Relaxed crystal structures

GdGa3(BO3)4 (R32), relaxed in r2SCAN:
{"group": "R32", "cell": {"a": 9.471, "c": 7.46}, "sites": [["Gd", "3a", 0, 0, 0], ["Ga", "9d", 0.5516, 0, 0], ["B", "3b", 0, 0, 0.5], ["B", "9e", 0.4458, 0, 0.5], ["O", "9e", 0.5913, 0, 0.5], ["O", "9e", 0.8543, 0, 0.5], ["O", "18f", 0.0276, 0.2137, 0.185]]}
